Relaxed structures from a DFT study of Sn at the coincidence interface of Cu(111) with Si-terminated 3C-SiC(111)

They can include metastable forms and reference structures, such as a clean host or a free molecule. Learned potentials proposed many of the starting structures, and made any amorphous part.

A periodic cell (C36Cu90Si36Sn), relaxed in r2SCAN with the first 31 atoms held:
163
Lattice="8.8487 2.1895 0 -6.3205 6.5684 0 0 0 24.6907" pbc="T T T"
Si -6.311 6.565 21.035
Si -2.102 2.193 21.056
Si 0.854 2.906 21.062
Si 3.801 3.646 21.059
Si -4.214 4.379 21.062
Si -1.255 5.106 21.078
Si 1.691 5.828 21.056
Si -3.354 7.295 21.056
Si -0.404 8.031 21.062
C 4.23 1.941 21.624
C 2.111 4.128 21.624
C 5.064 4.869 21.624
C 1.278 1.195 21.674
C 7.186 2.686 21.674
C -0.829 3.401 21.689
C -2.945 5.589 21.689
C 0.008 6.327 21.689
C 2.941 7.057 21.674
Cu 1.317 2.078 23.549
Cu -1.25 2.238 23.498
Cu 6.401 2.279 23.549
Cu -0.014 4.308 23.487
Cu -2.566 4.429 23.487
Cu -3.741 6.535 23.498
Cu 1.226 6.544 23.498
Cu -6.311 6.565 23.499
Cu -1.185 6.579 23.487
Cu 3.686 6.581 23.549
Cu 3.895 2.175 23.578
Cu 2.481 4.3 23.578
Cu 5.029 4.463 23.578
Cu 0.001 1.447 0.89
Cu 5.11 1.449 0.891
Cu 2.565 1.453 0.897
Cu -1.271 3.643 0.867
Cu 1.264 3.613 0.896
Cu 3.811 3.641 0.912
Cu 6.329 3.655 0.899
Cu -5.035 5.847 0.893
Cu -2.496 5.847 0.866
Cu 0.027 5.805 0.867
Cu 2.537 5.812 0.906
Cu 5.057 5.858 0.896
Cu 1.298 8.006 0.892
Cu 1.295 0.721 2.944
Cu -2.508 2.906 2.943
Cu 0.016 2.903 2.944
Cu 7.618 2.903 2.945
Cu -3.764 5.103 2.941
Cu -1.238 5.089 2.929
Cu -2.487 7.283 2.934
Cu 0.043 7.272 2.938
Cu 2.556 2.903 2.956
Cu 5.093 2.901 2.953
Cu 1.288 5.084 2.955
Cu 3.819 5.095 2.965
Cu 2.562 7.282 2.957
Cu -1.232 2.172 5.001
Cu 1.293 2.177 4.993
Cu 3.84 2.171 4.989
Cu 6.381 2.168 4.987
Cu -2.496 4.345 4.993
Cu 0.029 4.356 5.011
Cu 2.562 4.35 5.017
Cu 5.091 4.351 5.01
Cu -3.747 6.55 4.982
Cu -1.215 6.543 4.986
Cu 1.308 6.538 5.012
Cu 3.832 6.543 5.013
Cu -6.27 6.551 4.998
Cu 0.038 1.436 7.044
Cu 2.556 1.453 7.006
Cu 5.155 1.456 7.007
Cu -5 5.81 7.044
Cu -2.471 5.776 7.012
Cu 1.337 7.999 7.043
Cu -1.226 3.617 7.078
Cu 1.298 3.617 7.08
Cu 3.835 3.623 7.082
Cu 6.367 3.631 7.055
Cu 0.056 5.802 7.074
Cu 2.575 5.797 7.076
Cu 5.093 5.8 7.08
Cu 1.258 0.706 9.103
Cu -2.493 2.902 9.149
Cu 0.033 2.86 9.139
Cu 7.623 2.883 9.094
Cu -3.761 5.04 9.142
Cu 0.16 7.247 9.134
Cu 2.607 7.251 9.1
Cu 2.55 2.941 9.178
Cu 5.146 2.968 9.166
Cu -1.162 5.008 9.186
Cu 1.325 5.047 9.154
Cu 3.833 5.075 9.174
Sn -2.435 7.283 9.183
Cu 2.543 8.707 11.122
Cu -1.289 2.106 11.182
Cu 6.352 2.071 11.215
Cu 1.25 2.163 11.235
Cu 1.39 6.467 11.186
Cu 3.89 6.541 11.219
Cu -2.474 4.348 11.287
Cu 0.055 4.287 11.283
Cu 5.108 4.324 11.348
Cu -3.803 6.556 11.28
Cu 2.597 4.331 11.358
Cu -1.133 6.463 11.366
Cu 3.824 2.151 11.473
Si 6.748 4.369 13.449
Si 0.004 0.003 13.451
Si 2.934 0.738 13.483
Si 0.837 2.943 13.461
Si 3.799 3.651 13.494
Si -4.185 4.387 13.464
Si -1.263 5.115 13.457
Si 1.705 5.846 13.46
Si -0.433 8.005 13.465
C 1.252 1.233 14.122
C 4.214 1.944 14.137
C 7.16 2.664 14.105
C -0.849 3.41 14.118
C 2.112 4.143 14.127
C 5.069 4.867 14.121
C -2.94 5.605 14.138
C 0.014 6.316 14.129
C 2.969 7.061 14.114
Si 1.262 1.224 16.011
Si 4.216 1.946 16.029
Si 7.165 2.671 16.003
Si -0.842 3.407 16.014
Si 2.114 4.139 16.023
Si 5.065 4.864 16.02
Si -2.943 5.599 16.023
Si 0.009 6.322 16.019
Si 2.961 7.058 16.007
C -0.424 1.703 16.633
C 2.53 2.433 16.643
C 5.485 3.161 16.641
C -2.524 3.895 16.647
C 0.425 4.619 16.645
C 3.379 5.355 16.639
C -4.63 6.088 16.636
C -1.675 6.811 16.649
C 1.274 7.541 16.633
Si -0.417 1.702 18.525
Si 2.535 2.43 18.536
Si 5.486 3.163 18.536
Si -2.523 3.894 18.542
Si 0.427 4.617 18.541
Si 3.377 5.351 18.535
Si -4.628 6.083 18.526
Si -1.674 6.811 18.542
Si 1.272 7.54 18.524
C 3.799 3.648 19.148
C -6.313 6.568 19.145
C -2.095 2.19 19.156
C 0.846 2.91 19.157
C -4.212 4.384 19.157
C -1.257 5.107 19.173
C 1.688 5.84 19.153
C -3.364 7.291 19.155
C -0.405 8.028 19.157

A periodic cell (C36Cu90Si36Sn), relaxed in r2SCAN with the first 31 atoms held:
163
Lattice="8.8487 2.1895 0 -6.3205 6.5684 0 0 0 24.6907" pbc="T T T"
Si -6.311 6.565 21.035
Si -2.102 2.193 21.056
Si 0.854 2.906 21.062
Si 3.801 3.646 21.059
Si -4.214 4.379 21.062
Si -1.255 5.106 21.078
Si 1.691 5.828 21.056
Si -3.354 7.295 21.056
Si -0.404 8.031 21.062
C 4.23 1.941 21.624
C 2.111 4.128 21.624
C 5.064 4.869 21.624
C 1.278 1.195 21.674
C 7.186 2.686 21.674
C -0.829 3.401 21.689
C -2.945 5.589 21.689
C 0.008 6.327 21.689
C 2.941 7.057 21.674
Cu 1.317 2.078 23.549
Cu -1.25 2.238 23.498
Cu 6.401 2.279 23.549
Cu -0.014 4.308 23.487
Cu -2.566 4.429 23.487
Cu -3.741 6.535 23.498
Cu 1.226 6.544 23.498
Cu -6.311 6.565 23.499
Cu -1.185 6.579 23.487
Cu 3.686 6.581 23.549
Cu 3.895 2.175 23.578
Cu 2.481 4.3 23.578
Cu 5.029 4.463 23.578
Cu -0.022 1.492 0.889
Cu 2.545 1.499 0.902
Cu 5.087 1.494 0.9
Cu -1.293 3.69 0.864
Cu 1.243 3.659 0.892
Cu 3.791 3.687 0.91
Cu 6.307 3.701 0.897
Cu -5.058 5.895 0.887
Cu -2.517 5.894 0.865
Cu 0.005 5.854 0.869
Cu 2.515 5.859 0.899
Cu 5.036 5.905 0.889
Cu 1.271 8.053 0.895
Cu 1.247 0.808 2.941
Cu -2.55 3.003 2.936
Cu -0.025 2.994 2.936
Cu 7.568 2.994 2.947
Cu -3.809 5.196 2.934
Cu -1.279 5.186 2.927
Cu 1.25 5.176 2.942
Cu -2.53 7.371 2.948
Cu 2.515 7.372 2.948
Cu 2.518 2.991 2.952
Cu 5.051 2.993 2.957
Cu 3.781 5.188 2.954
Cu -0.002 7.365 2.954
Cu -0.029 0.108 4.992
Cu -1.298 2.31 4.986
Cu 1.237 2.3 4.98
Cu 3.781 2.298 4.998
Cu 6.306 2.298 5.01
Cu -2.561 4.503 4.981
Cu -0.029 4.494 4.989
Cu 2.509 4.483 4.993
Cu 5.036 4.493 4.998
Cu -3.819 6.682 4.987
Cu -1.282 6.679 5.013
Cu 1.244 6.665 5.011
Cu 3.762 6.677 4.997
Cu -0.042 1.609 7.014
Cu 2.505 1.613 7.027
Cu -1.324 3.822 7.028
Cu 1.225 3.79 7.028
Cu -5.096 5.98 7.035
Cu 5.013 5.999 7.046
Cu 5.045 1.618 7.075
Cu 3.781 3.799 7.052
Cu 6.294 3.808 7.056
Cu -2.572 6.007 7.053
Cu -0.033 5.981 7.084
Cu 2.495 5.956 7.066
Cu 1.24 8.159 7.055
Cu 1.225 0.886 9.028
Cu -0.13 3.131 9.027
Cu 3.78 0.952 9.114
Cu -2.61 3.13 9.102
Cu 2.527 3.13 9.054
Cu 7.54 3.074 9.079
Cu -3.833 5.314 9.114
Cu -1.349 5.331 9.122
Cu 1.216 5.264 9.14
Cu 3.773 5.292 9.138
Cu 2.501 7.435 9.1
Cu 5.049 3.124 9.154
Cu -0.018 7.466 9.152
Cu -0.051 0.129 11.115
Cu -1.48 2.335 11.125
Sn 1.136 2.455 11.144
Cu 6.266 2.339 11.231
Cu -0.157 4.716 11.186
Cu -3.781 6.815 11.16
Cu 1.253 6.768 11.225
Cu 3.831 6.818 11.214
Cu 3.768 2.48 11.257
Cu -2.572 4.61 11.262
Cu 2.521 4.718 11.272
Cu -1.324 6.84 11.266
Cu 4.988 4.606 11.394
Si 6.762 4.324 13.443
Si -1.231 5.068 13.43
Si 1.715 5.807 13.447
Si -0.41 7.977 13.444
Si 3.81 3.617 13.472
Si -4.17 4.34 13.455
Si -3.34 7.25 13.461
Si 2.551 8.704 13.451
Si 0.863 2.875 13.652
C 1.291 1.154 14.15
C 4.232 1.91 14.12
C 7.182 2.627 14.106
C -0.84 3.367 14.135
C 2.134 4.112 14.147
C 5.084 4.827 14.118
C -2.912 5.553 14.12
C 0.026 6.283 14.114
C 2.987 7.011 14.114
Si 1.286 1.174 16.032
Si 4.23 1.919 16.017
Si 7.179 2.642 16.002
Si -0.835 3.376 16.029
Si 2.131 4.115 16.04
Si 5.077 4.835 16.019
Si -2.924 5.564 16.015
Si 0.021 6.295 16.009
Si 2.976 7.024 16.008
C -0.406 1.671 16.637
C 2.545 2.404 16.646
C 5.498 3.134 16.638
C 0.435 4.594 16.646
C 3.394 5.328 16.648
C -4.611 6.046 16.645
C -1.664 6.785 16.64
C 1.287 7.512 16.629
C -2.514 3.865 16.651
Si -0.408 1.684 18.528
Si 2.544 2.413 18.539
Si 5.494 3.146 18.534
Si -2.517 3.877 18.545
Si 0.433 4.602 18.542
Si 3.386 5.335 18.54
Si -4.617 6.061 18.531
Si -1.667 6.795 18.538
Si 1.279 7.523 18.522
C 3.807 3.632 19.149
C 2.543 8.74 19.145
C -2.088 2.175 19.155
C 0.854 2.896 19.157
C -1.251 5.093 19.172
C 1.695 5.826 19.154
C 4.645 6.557 19.163
C -3.357 7.276 19.155
C -0.399 8.013 19.155

A periodic cell (C36Cu90Si36Sn), relaxed in r2SCAN with the first 31 atoms held:
163
Lattice="8.8487 2.1895 0 -6.3205 6.5684 0 0 0 24.6907" pbc="T T T"
Si -6.311 6.565 21.035
Si -2.102 2.193 21.056
Si 0.854 2.906 21.062
Si 3.801 3.646 21.059
Si -4.214 4.379 21.062
Si -1.255 5.106 21.078
Si 1.691 5.828 21.056
Si -3.354 7.295 21.056
Si -0.404 8.031 21.062
C 4.23 1.941 21.624
C 2.111 4.128 21.624
C 5.064 4.869 21.624
C 1.278 1.195 21.674
C 7.186 2.686 21.674
C -0.829 3.401 21.689
C -2.945 5.589 21.689
C 0.008 6.327 21.689
C 2.941 7.057 21.674
Cu 1.317 2.078 23.549
Cu -1.25 2.238 23.498
Cu 6.401 2.279 23.549
Cu -0.014 4.308 23.487
Cu -2.566 4.429 23.487
Cu -3.741 6.535 23.498
Cu 1.226 6.544 23.498
Cu -6.311 6.565 23.499
Cu -1.185 6.579 23.487
Cu 3.686 6.581 23.549
Cu 3.895 2.175 23.578
Cu 2.481 4.3 23.578
Cu 5.029 4.463 23.578
Cu -0.005 1.443 0.89
Cu 2.562 1.449 0.901
Cu 5.103 1.449 0.9
Cu -1.275 3.644 0.867
Cu 1.261 3.609 0.891
Cu 3.808 3.639 0.913
Cu 6.322 3.656 0.902
Cu -5.04 5.846 0.889
Cu -2.5 5.849 0.87
Cu 0.022 5.806 0.869
Cu 2.534 5.81 0.898
Cu 5.054 5.86 0.894
Cu 1.289 8.004 0.892
Cu 1.284 0.713 2.944
Cu -2.516 2.914 2.943
Cu 0.009 2.898 2.935
Cu 7.6 2.898 2.945
Cu -3.772 5.109 2.942
Cu -1.243 5.096 2.932
Cu 1.286 5.079 2.94
Cu 2.55 7.275 2.942
Cu 2.552 2.897 2.955
Cu 5.083 2.903 2.967
Cu 3.816 5.096 2.957
Cu -2.497 7.284 2.955
Cu 0.03 7.272 2.953
Cu -1.248 2.167 4.983
Cu 1.292 2.159 4.984
Cu 3.829 2.169 5.02
Cu 6.352 2.16 5.016
Cu 2.571 4.347 4.994
Cu -2.512 4.374 4.992
Cu 0.025 4.353 4.987
Cu 5.087 4.362 5.013
Cu -1.233 6.546 5.021
Cu 1.294 6.523 5
Cu 3.821 6.546 5
Cu -3.762 6.555 5.008
Cu 2.551 8.716 4.98
Cu 0.025 1.382 6.985
Cu -1.276 3.641 7.011
Cu 1.332 3.623 7.009
Cu -5.018 5.805 7.04
Cu 1.301 7.967 7.043
Cu 2.58 1.436 7.071
Cu 5.102 1.436 7.095
Cu 3.841 3.621 7.092
Cu 6.344 3.62 7.065
Cu -2.496 5.826 7.086
Cu 0.033 5.799 7.074
Cu 2.57 5.794 7.053
Cu 5.076 5.82 7.07
Cu 1.351 0.637 9.104
Cu 7.57 2.798 9.097
Cu -3.746 5.085 9.131
Cu 1.347 5.098 9.148
Cu 0.056 7.234 9.138
Cu 2.59 7.248 9.093
Cu -2.59 2.89 9.162
Sn 0.024 2.864 9.158
Cu 2.648 2.873 9.195
Cu 5.099 2.882 9.183
Cu -1.257 5.126 9.187
Cu 3.818 5.07 9.16
Cu -2.454 7.28 9.168
Cu 2.564 8.708 11.128
Cu 6.345 2.064 11.216
Cu 1.378 6.495 11.187
Cu -3.734 6.575 11.196
Cu 3.904 6.553 11.192
Cu -1.339 2.073 11.25
Cu 1.306 2.14 11.324
Cu 5.073 4.317 11.347
Cu -2.481 4.358 11.287
Cu -1.19 6.508 11.286
Cu 3.836 2.132 11.393
Cu 0.043 4.348 11.381
Cu 2.592 4.348 11.357
Si -0.003 0.01 13.455
Si 2.935 0.744 13.461
Si 0.837 2.954 13.485
Si 3.798 3.658 13.483
Si -4.191 4.384 13.451
Si 6.748 4.371 13.477
Si -1.256 5.108 13.454
Si 1.697 5.846 13.459
Si -0.43 8.011 13.465
C 1.256 1.231 14.121
C 4.211 1.948 14.121
C 7.158 2.664 14.122
C -0.85 3.411 14.143
C 2.116 4.15 14.137
C 5.066 4.872 14.125
C -2.941 5.608 14.114
C 0.008 6.32 14.127
C 2.965 7.063 14.106
Si 1.264 1.224 16.012
Si 4.215 1.949 16.021
Si 7.165 2.671 16.012
Si -0.841 3.409 16.026
Si 2.116 4.144 16.028
Si 5.064 4.868 16.022
Si -2.943 5.601 16.012
Si 0.007 6.324 16.018
Si 2.96 7.059 16.003
C -0.421 1.702 16.639
C 2.531 2.435 16.642
C 5.483 3.163 16.64
C -2.525 3.9 16.647
C 0.427 4.622 16.65
C 3.38 5.36 16.643
C -4.629 6.088 16.632
C -1.678 6.814 16.643
C 1.274 7.54 16.636
Si -0.416 1.702 18.527
Si 2.535 2.431 18.536
Si 5.485 3.164 18.535
Si -2.524 3.897 18.542
Si 0.427 4.619 18.543
Si 3.377 5.354 18.537
Si -4.627 6.082 18.524
Si -1.675 6.812 18.54
Si 1.272 7.54 18.526
C 3.799 3.649 19.149
C -6.313 6.567 19.146
C -2.095 2.192 19.155
C 0.847 2.911 19.158
C -4.211 4.386 19.159
C -1.257 5.109 19.173
C 1.689 5.841 19.156
C -3.364 7.292 19.154
C -0.406 8.029 19.156

A periodic cell (C36Cu90Si36Sn), relaxed in r2SCAN with the first 31 atoms held:
163
Lattice="8.8487 2.1895 0 -6.3205 6.5684 0 0 0 24.6907" pbc="T T T"
Si -6.311 6.565 21.035
Si -2.102 2.193 21.056
Si 0.854 2.906 21.062
Si 3.801 3.646 21.059
Si -4.214 4.379 21.062
Si -1.255 5.106 21.078
Si 1.691 5.828 21.056
Si -3.354 7.295 21.056
Si -0.404 8.031 21.062
C 4.23 1.941 21.624
C 2.111 4.128 21.624
C 5.064 4.869 21.624
C 1.278 1.195 21.674
C 7.186 2.686 21.674
C -0.829 3.401 21.689
C -2.945 5.589 21.689
C 0.008 6.327 21.689
C 2.941 7.057 21.674
Cu 1.317 2.078 23.549
Cu -1.25 2.238 23.498
Cu 6.401 2.279 23.549
Cu -0.014 4.308 23.487
Cu -2.566 4.429 23.487
Cu -3.741 6.535 23.498
Cu 1.226 6.544 23.498
Cu -6.311 6.565 23.499
Cu -1.185 6.579 23.487
Cu 3.686 6.581 23.549
Cu 3.895 2.175 23.578
Cu 2.481 4.3 23.578
Cu 5.029 4.463 23.578
Cu -0.01 1.464 0.89
Cu 2.556 1.472 0.9
Cu 5.099 1.469 0.896
Cu 1.255 3.629 0.892
Cu -1.281 3.662 0.866
Cu 3.802 3.659 0.914
Cu 6.318 3.675 0.901
Cu 0.017 5.826 0.866
Cu 2.529 5.831 0.898
Cu -5.044 5.868 0.887
Cu -2.505 5.868 0.865
Cu 5.049 5.879 0.892
Cu 1.286 8.025 0.891
Cu 1.272 0.754 2.943
Cu -2.527 2.949 2.942
Cu -0.003 2.935 2.937
Cu 7.592 2.937 2.948
Cu -3.78 5.146 2.937
Cu -1.253 5.132 2.925
Cu 1.275 5.12 2.936
Cu -2.507 7.323 2.943
Cu 0.023 7.314 2.943
Cu 2.545 7.319 2.942
Cu 2.539 2.936 2.958
Cu 5.072 2.94 2.965
Cu 3.804 5.135 2.958
Cu 0.008 0.026 4.991
Cu -1.267 2.221 4.99
Cu 1.268 2.216 4.991
Cu 3.809 2.223 5.013
Cu 6.336 2.217 5.013
Cu -2.52 4.421 4.987
Cu 0.009 4.407 4.982
Cu 2.543 4.402 4.997
Cu 5.065 4.415 5.014
Cu -3.779 6.613 4.99
Cu -1.247 6.606 4.992
Cu 1.285 6.589 4.985
Cu 3.811 6.605 4.997
Cu -0.002 1.487 7.023
Cu -1.264 3.695 7.029
Cu 1.278 3.676 7.036
Cu -5.038 5.892 7.038
Cu -2.519 5.906 7.034
Cu 0.019 5.877 7.028
Cu 2.561 5.871 7.034
Cu 1.284 8.047 7.042
Cu 2.542 1.516 7.058
Cu 5.082 1.51 7.08
Cu 3.809 3.693 7.087
Cu 6.327 3.697 7.069
Cu 5.073 5.897 7.065
Cu -0.017 2.917 9.042
Cu -1.294 5.194 9.049
Cu 1.325 5.157 9.046
Cu 1.273 0.798 9.085
Cu 7.582 2.93 9.079
Cu -2.537 2.986 9.13
Cu -3.772 5.204 9.11
Cu 3.831 5.169 9.142
Cu 0.038 7.327 9.126
Cu 2.576 7.339 9.082
Cu -2.503 7.389 9.122
Cu 2.546 2.976 9.155
Cu 5.077 2.981 9.172
Cu 0.025 0.045 11.111
Cu -1.343 2.132 11.149
Cu 1.241 2.228 11.232
Cu 6.328 2.17 11.213
Sn -0.006 4.434 11.168
Cu 1.392 6.633 11.191
Cu -3.776 6.711 11.165
Cu -1.301 6.718 11.235
Cu 3.878 6.673 11.196
Cu 3.769 2.293 11.323
Cu -2.585 4.475 11.253
Cu 2.658 4.494 11.291
Cu 5.098 4.418 11.353
Si 6.754 4.342 13.441
Si -4.177 4.364 13.446
Si -3.366 7.295 13.441
Si -0.424 7.995 13.443
Si 2.539 8.737 13.439
Si 0.853 2.898 13.531
Si 3.8 3.64 13.461
Si 1.722 5.845 13.474
Si -1.261 5.095 13.552
C 1.272 1.192 14.127
C 4.219 1.933 14.114
C 7.171 2.643 14.105
C -0.843 3.379 14.142
C 2.116 4.131 14.126
C 5.074 4.85 14.113
C -2.943 5.595 14.132
C 0.021 6.307 14.13
C 2.986 7.047 14.12
Si 1.273 1.203 16.019
Si 4.221 1.937 16.013
Si 7.172 2.657 16.001
Si -0.839 3.387 16.031
Si 2.119 4.128 16.025
Si 5.069 4.851 16.013
Si -2.94 5.589 16.027
Si 0.016 6.314 16.024
Si 2.97 7.045 16.011
C -0.415 1.684 16.638
C 2.536 2.422 16.64
C 5.49 3.15 16.634
C -2.522 3.884 16.647
C 0.429 4.608 16.647
C 3.385 5.343 16.639
C -4.623 6.073 16.644
C -1.671 6.804 16.644
C 1.282 7.529 16.634
Si -0.413 1.693 18.529
Si 2.539 2.424 18.536
Si 5.489 3.156 18.532
Si -2.522 3.887 18.543
Si 0.43 4.611 18.543
Si 3.381 5.344 18.535
Si -4.624 6.074 18.532
Si -1.672 6.806 18.541
Si 1.276 7.533 18.526
C 3.803 3.641 19.147
C -6.311 6.56 19.148
C -2.092 2.184 19.154
C 0.85 2.904 19.157
C -4.209 4.377 19.159
C -1.255 5.102 19.171
C 1.692 5.834 19.154
C -3.361 7.286 19.155
C -0.403 8.023 19.156

A slab (C36Cu91Si36Sn, net moment 4.8 μB), relaxed in r2SCAN with the first 31 atoms held:
164
Lattice="8.8487 2.1895 0 -6.3205 6.5684 0 0 0 35.41" pbc="T T F"
Si -2.102 2.193 14.074
Si 0.854 2.906 14.081
Si 3.801 3.646 14.077
Si -4.214 4.379 14.081
Si -1.255 5.105 14.096
Si 1.691 5.828 14.074
Si -6.311 6.565 14.053
Si -3.354 7.295 14.074
Si -0.404 8.031 14.081
C 4.23 1.941 14.643
C 2.111 4.127 14.643
C 5.064 4.869 14.643
C 1.278 1.195 14.693
C 7.186 2.686 14.693
C -0.829 3.401 14.708
C -2.944 5.589 14.708
C 0.008 6.327 14.708
C 2.941 7.057 14.693
Cu -1.25 2.238 16.516
Cu -0.014 4.308 16.505
Cu -2.566 4.429 16.505
Cu -3.741 6.535 16.516
Cu 1.226 6.544 16.516
Cu -6.311 6.565 16.517
Cu -1.185 6.579 16.505
Cu 1.317 2.078 16.568
Cu 3.895 2.175 16.596
Cu 6.401 2.278 16.568
Cu 2.481 4.3 16.596
Cu 5.029 4.463 16.596
Cu 3.686 6.581 16.568
Sn 2.117 4.132 4.426
Si -2.099 2.188 6.502
Si 0.89 2.954 6.5
Si 3.75 3.661 6.503
Si -4.203 4.376 6.495
Si -1.256 5.106 6.494
Si 1.707 5.782 6.499
Si -6.311 6.565 6.5
Si -3.36 7.294 6.495
Si -0.414 8.023 6.502
C 1.273 1.223 7.09
C 4.218 1.951 7.096
C 7.172 2.673 7.103
C -0.825 3.403 7.094
C 5.057 4.858 7.096
C -2.94 5.592 7.107
C 0.017 6.316 7.094
C 2.954 7.043 7.09
C 2.115 4.132 7.268
Si 1.274 1.216 9.008
Si 4.221 1.945 9.015
Si 7.172 2.673 9.014
Si -0.831 3.404 9.012
Si 5.062 4.862 9.015
Si -2.939 5.593 9.016
Si 0.011 6.318 9.012
Si 2.958 7.048 9.008
Si 2.115 4.132 9.102
C -0.411 1.7 9.631
C 5.488 3.16 9.636
C -2.519 3.889 9.636
C -4.628 6.079 9.626
C -1.674 6.808 9.636
C 1.274 7.537 9.631
C 2.539 2.416 9.662
C 0.418 4.621 9.667
C 3.387 5.358 9.662
Si -0.412 1.701 11.534
Si 5.487 3.161 11.543
Si -2.521 3.891 11.547
Si -4.625 6.078 11.533
Si -1.673 6.809 11.547
Si 1.272 7.537 11.534
Si 2.54 2.421 11.556
Si 0.422 4.618 11.562
Si 3.383 5.354 11.556
C -2.092 2.188 12.161
C 0.849 2.909 12.169
C 3.802 3.646 12.159
C -4.206 4.384 12.169
C -1.26 5.107 12.184
C 1.69 5.84 12.166
C -6.311 6.565 12.152
C -3.362 7.284 12.166
C -0.406 8.026 12.164
Cu -0.008 1.45 18.612
Cu 2.555 1.457 18.62
Cu 5.098 1.454 18.613
Cu -1.278 3.648 18.587
Cu 1.257 3.617 18.613
Cu 3.802 3.644 18.629
Cu 6.32 3.659 18.621
Cu 0.018 5.812 18.586
Cu 2.531 5.816 18.621
Cu -5.043 5.852 18.612
Cu -2.505 5.853 18.586
Cu 5.051 5.862 18.614
Cu 1.288 8.011 18.612
Cu 1.27 0.724 20.68
Cu -2.525 2.916 20.675
Cu -0.003 2.907 20.672
Cu 2.533 2.909 20.686
Cu 5.068 2.908 20.688
Cu 7.592 2.907 20.681
Cu -3.783 5.111 20.673
Cu -1.257 5.101 20.66
Cu 1.268 5.093 20.674
Cu 3.801 5.103 20.688
Cu -2.513 7.291 20.674
Cu 0.017 7.282 20.672
Cu 2.539 7.289 20.681
Cu -1.264 2.176 22.739
Cu 1.263 2.176 22.741
Cu 3.796 2.176 22.74
Cu 6.327 2.172 22.741
Cu -2.524 4.369 22.735
Cu 0 4.364 22.735
Cu 2.53 4.366 22.74
Cu 5.061 4.367 22.74
Cu -3.786 6.558 22.739
Cu -1.257 6.554 22.735
Cu 1.269 6.551 22.739
Cu 3.798 6.558 22.741
Cu 2.532 8.743 22.744
Cu -0.002 1.447 24.804
Cu 2.528 1.448 24.803
Cu 5.057 1.446 24.805
Cu -1.265 3.637 24.802
Cu 1.263 3.637 24.804
Cu 3.792 3.637 24.803
Cu 6.32 3.635 24.804
Cu -5.055 5.827 24.805
Cu -2.527 5.827 24.803
Cu 0.001 5.825 24.804
Cu 2.529 5.826 24.805
Cu 5.056 5.826 24.804
Cu 1.265 8.013 24.806
Cu 1.259 0.712 26.86
Cu -2.532 2.9 26.861
Cu -0.005 2.901 26.86
Cu 2.525 2.9 26.861
Cu 5.052 2.899 26.862
Cu 7.579 2.898 26.861
Cu -3.794 5.09 26.86
Cu -1.267 5.088 26.861
Cu 1.262 5.089 26.862
Cu 3.789 5.089 26.862
Cu -2.532 7.278 26.861
Cu -0.004 7.277 26.862
Cu 2.527 7.279 26.861
Cu -1.268 2.168 28.902
Cu 1.26 2.17 28.902
Cu 3.788 2.168 28.903
Cu 6.316 2.167 28.904
Cu -2.531 4.357 28.903
Cu -0.003 4.358 28.904
Cu 2.525 4.358 28.904
Cu 5.053 4.357 28.904
Cu -3.797 6.548 28.901
Cu -1.268 6.547 28.904
Cu 1.261 6.548 28.904
Cu 3.79 6.547 28.903
Cu 2.524 8.737 28.902
